Relaxed structures: Hf5AlPb2

Films of Hf5AlPb2 with (101) faces were cut to different thicknesses. Each has the bulk's composition, and bare surfaces. The in-plane lattice was held at the bulk's, and all atoms relaxed.

Hf5AlPb2 (I4/mcm), relaxed in PBEsol:
{"group": "I4/mcm", "cell": {"a": 11.074, "c": 5.489}, "sites": [["Al", "4a", 0, 0, 0.25], ["Hf", "4b", 0, 0.5, 0.25], ["Hf", "16k", 0.0746, 0.214, 0], ["Pb", "8h", 0.1658, 0.3342, 0.5]]}

The (101) surface of Hf5AlPb2 (I4/mcm), 4.9 Å film, relaxed in r2SCAN:
16
Lattice="8.3474 -0.0056 0 -0.9189 8.2967 0 0 0 17.1852" pbc="T T F"
Pb 3.703 1.522 6.702
Pb 0.67 4.411 6.802
Hf 6.346 2.733 7.307
Al 7.833 0.288 7.444
Hf 3.714 4.533 7.544
Hf 6.487 5.831 7.518
Hf 1.16 7.406 7.498
Hf 4.214 7.755 8.541
Hf 1.387 2.174 8.644
Hf 1.887 5.396 9.641
Al 7.034 1.338 9.741
Hf 4.441 2.523 9.687
Hf 7.461 4.093 9.668
Hf -0.746 7.196 9.878
Pb 4.93 5.517 10.384
Pb 2.817 0.11 10.484

The (101) surface of Hf5AlPb2 (I4/mcm), 4.9 Å film, relaxed in PBEsol:
16
Lattice="8.2976 0 0 -0.9079 8.2478 0 0 0 17.1852" pbc="T T F"
Pb 3.658 1.532 6.702
Pb 0.664 4.365 6.814
Hf 6.293 2.735 7.343
Al 7.799 0.3 7.437
Hf 6.437 5.805 7.544
Hf 1.175 7.346 7.536
Hf 3.681 4.54 7.55
Hf 4.188 7.725 8.508
Hf 1.385 2.15 8.677
Hf 4.399 2.528 9.65
Hf 7.434 4.07 9.641
Hf 1.893 5.335 9.635
Al 6.98 1.327 9.748
Hf -0.719 7.139 9.842
Pb 4.91 5.51 10.371
Pb 2.824 0.095 10.483

The (101) surface of Hf5AlPb2 (I4/mcm), 7.4 Å film, relaxed in r2SCAN:
24
Lattice="8.3474 -0.0056 0 -0.9189 8.2967 0 0 0 19.6444" pbc="T T F"
Hf 6.293 6.029 6.66
Pb 3.587 1.721 6.854
Al 7.842 0.336 7.323
Hf 3.604 4.648 7.288
Hf 1.224 7.485 7.339
Hf 6.305 2.839 7.608
Pb 0.358 4.659 7.708
Hf 4.275 7.734 8.102
Hf 1.151 2.057 8.863
Pb 5.352 5.324 9.487
Hf -0.671 7.08 9.701
Al 6.913 1.152 9.822
Hf 2.385 5.42 9.822
Hf 4.369 2.564 9.943
Pb 2.884 0.063 10.157
Hf 7.524 3.82 10.781
Hf 4.478 7.552 11.542
Pb 1.85 3.322 11.936
Hf 0.309 0.737 12.037
Al 6.001 1.986 12.322
Hf 4.564 4.492 12.306
Hf 1.484 6.547 12.357
Pb 6.924 6.205 12.791
Hf 3.482 1.075 12.985

The (101) surface of Hf5AlPb2 (I4/mcm), 7.4 Å film, relaxed in PBEsol:
24
Lattice="8.2976 0 0 -0.9079 8.2478 0 0 0 19.6444" pbc="T T F"
Hf 6.237 5.99 6.689
Pb 3.552 1.73 6.902
Al 7.786 0.359 7.322
Hf 3.559 4.65 7.322
Hf 1.237 7.428 7.37
Hf 6.245 2.851 7.645
Pb 0.355 4.621 7.721
Hf 4.246 7.699 8.115
Hf 1.134 2.042 8.89
Pb 5.332 5.31 9.49
Hf -0.655 7.055 9.666
Al 6.862 1.138 9.822
Hf 2.379 5.395 9.822
Hf 4.36 2.562 9.978
Pb 2.878 0.074 10.154
Hf 7.479 3.791 10.755
Hf 4.464 7.503 11.529
Pb 1.83 3.299 11.924
Hf 0.334 0.712 11.999
Al 5.987 1.971 12.323
Hf 4.524 4.483 12.274
Hf 1.509 6.486 12.323
Pb 6.905 6.16 12.742
Hf 3.456 1.048 12.955

The (101) surface of Hf5AlPb2 (I4/mcm), 9.8 Å film, relaxed in r2SCAN:
32
Lattice="8.3474 -0.0056 0 -0.9189 8.2967 0 0 0 22.1037" pbc="T T F"
Hf 6.278 6.045 6.757
Pb 3.638 1.773 6.895
Hf 3.538 4.73 7.223
Al 7.83 0.382 7.305
Hf 1.259 7.54 7.394
Pb 0.404 4.644 7.492
Hf 6.343 2.876 7.599
Hf 4.267 7.791 8.203
Hf 1.2 2.063 8.806
Pb 5.22 5.276 9.531
Hf -0.743 7.05 9.601
Hf 2.275 5.406 9.711
Al 6.959 1.179 9.796
Hf 4.417 2.453 10.004
Pb 2.788 0.012 10.379
Hf 7.551 3.849 10.581
Hf 4.569 7.712 11.522
Pb 1.903 3.257 11.724
Hf 0.274 0.817 12.1
Al 6.08 2.085 12.308
Hf 1.498 6.16 12.393
Hf 4.516 4.516 12.502
Pb 6.901 6.284 12.573
Hf 3.492 1.206 13.298
Hf 7.853 3.77 13.901
Hf 6.696 0.389 14.505
Pb 3.369 6.922 14.612
Hf 2.514 4.026 14.71
Al 5.209 2.882 14.799
Hf 0.235 6.836 14.881
Pb 1.054 1.497 15.209
Hf 5.842 5.516 15.347

The (101) surface of Hf5AlPb2 (I4/mcm), 9.8 Å film, relaxed in PBEsol:
32
Lattice="8.2976 0 0 -0.9079 8.2478 0 0 0 22.1037" pbc="T T F"
Hf 6.229 6.018 6.835
Pb 3.617 1.794 6.93
Al 7.774 0.415 7.328
Hf 3.491 4.741 7.265
Pb 0.416 4.614 7.48
Hf 1.271 7.504 7.456
Hf 6.296 2.908 7.662
Hf 4.231 7.762 8.243
Hf 1.191 2.069 8.837
Pb 5.175 5.262 9.569
Hf -0.735 7.011 9.592
Hf 2.249 5.383 9.724
Al 6.914 1.177 9.808
Hf 4.394 2.452 10.017
Pb 2.774 0.027 10.39
Hf 7.509 3.832 10.565
Hf 4.546 7.67 11.538
Pb 1.892 3.227 11.714
Hf 0.272 0.802 12.087
Al 6.05 2.077 12.295
Hf 1.509 6.119 12.379
Hf 4.493 4.491 12.512
Pb 6.881 6.24 12.535
Hf 3.475 1.185 13.267
Hf 7.824 3.739 13.86
Hf 6.668 0.346 14.442
Hf 2.487 3.998 14.648
Pb 3.342 6.887 14.624
Al 5.189 2.839 14.775
Hf 0.267 6.761 14.839
Pb 1.049 1.46 15.173
Hf 5.827 5.483 15.269

The (101) surface of Hf5AlPb2 (I4/mcm), 12.3 Å film, relaxed in r2SCAN:
40
Lattice="8.3474 -0.0056 0 -0.9189 8.2967 0 0 0 24.563" pbc="T T F"
Hf 6.283 6.042 6.719
Pb 3.635 1.734 6.836
Hf 3.572 4.673 7.238
Al 7.847 0.372 7.3
Hf 1.248 7.525 7.358
Pb 0.395 4.629 7.481
Hf 6.318 2.887 7.588
Hf 4.279 7.772 8.158
Hf 1.218 2.075 8.806
Pb 5.23 5.264 9.538
Hf -0.753 7.032 9.614
Hf 2.265 5.39 9.683
Al 6.976 1.199 9.777
Hf 4.398 2.426 9.96
Pb 1.879 8.288 10.302
Hf 7.56 3.878 10.641
Hf 4.595 7.683 11.43
Pb 1.895 3.296 11.785
Hf 0.29 0.811 12.059
Al 6.076 2.057 12.281
Hf 1.405 6.165 12.281
Hf 4.553 4.466 12.504
Pb 6.847 6.333 12.778
Hf 3.483 1.206 13.133
Hf 7.724 3.731 13.922
Pb 3.463 6.868 14.261
Hf 6.627 0.429 14.603
Al 5.126 2.857 14.786
Hf 2.503 4.115 14.949
Hf 0.54 6.936 14.88
Pb 1.009 1.572 15.025
Hf 5.708 5.526 15.757
Hf 3.607 0.901 16.405
Hf 6.875 2.387 16.975
Pb -0.012 4.993 17.082
Hf 2.774 6.158 17.205
Al 4.208 3.632 17.263
Hf -0.315 8.156 17.325
Pb 5.104 7.892 17.727
Hf 1.667 2.704 17.844

The (101) surface of Hf5AlPb2 (I4/mcm), 12.3 Å film, relaxed in PBEsol:
40
Lattice="8.2976 0 0 -0.9079 8.2478 0 0 0 24.563" pbc="T T F"
Hf 6.226 6.017 6.813
Pb 3.603 1.75 6.887
Al 7.781 0.412 7.338
Hf 3.516 4.677 7.292
Hf 1.247 7.487 7.431
Pb 0.398 4.597 7.485
Hf 6.257 2.919 7.656
Hf 4.236 7.748 8.21
Hf 1.203 2.082 8.856
Pb 5.176 5.245 9.588
Hf -0.757 6.996 9.614
Hf 2.231 5.364 9.708
Al 6.927 1.21 9.802
Hf 4.363 2.42 9.992
Pb 2.773 0.001 10.332
Hf 7.52 3.874 10.648
Hf 4.571 7.65 11.444
Pb 1.877 3.273 11.8
Hf 0.289 0.792 12.054
Al 6.049 2.058 12.281
Hf 1.393 6.122 12.281
Hf 4.514 4.441 12.509
Pb 6.806 6.291 12.763
Hf 3.472 1.2 13.119
Hf 7.694 3.718 13.915
Pb 3.455 6.824 14.231
Hf 6.594 0.421 14.571
Al 5.111 2.837 14.761
Hf 2.498 4.08 14.949
Hf 0.548 6.872 14.855
Pb 1.015 1.538 14.975
Hf 5.696 5.491 15.707
Hf 3.606 0.878 16.353
Hf 6.883 2.358 16.907
Pb -0.014 4.966 17.078
Hf 2.766 6.126 17.132
Al 4.224 3.599 17.225
Hf -0.276 8.074 17.271
Hf 1.668 2.666 17.75
Pb 5.104 7.84 17.676
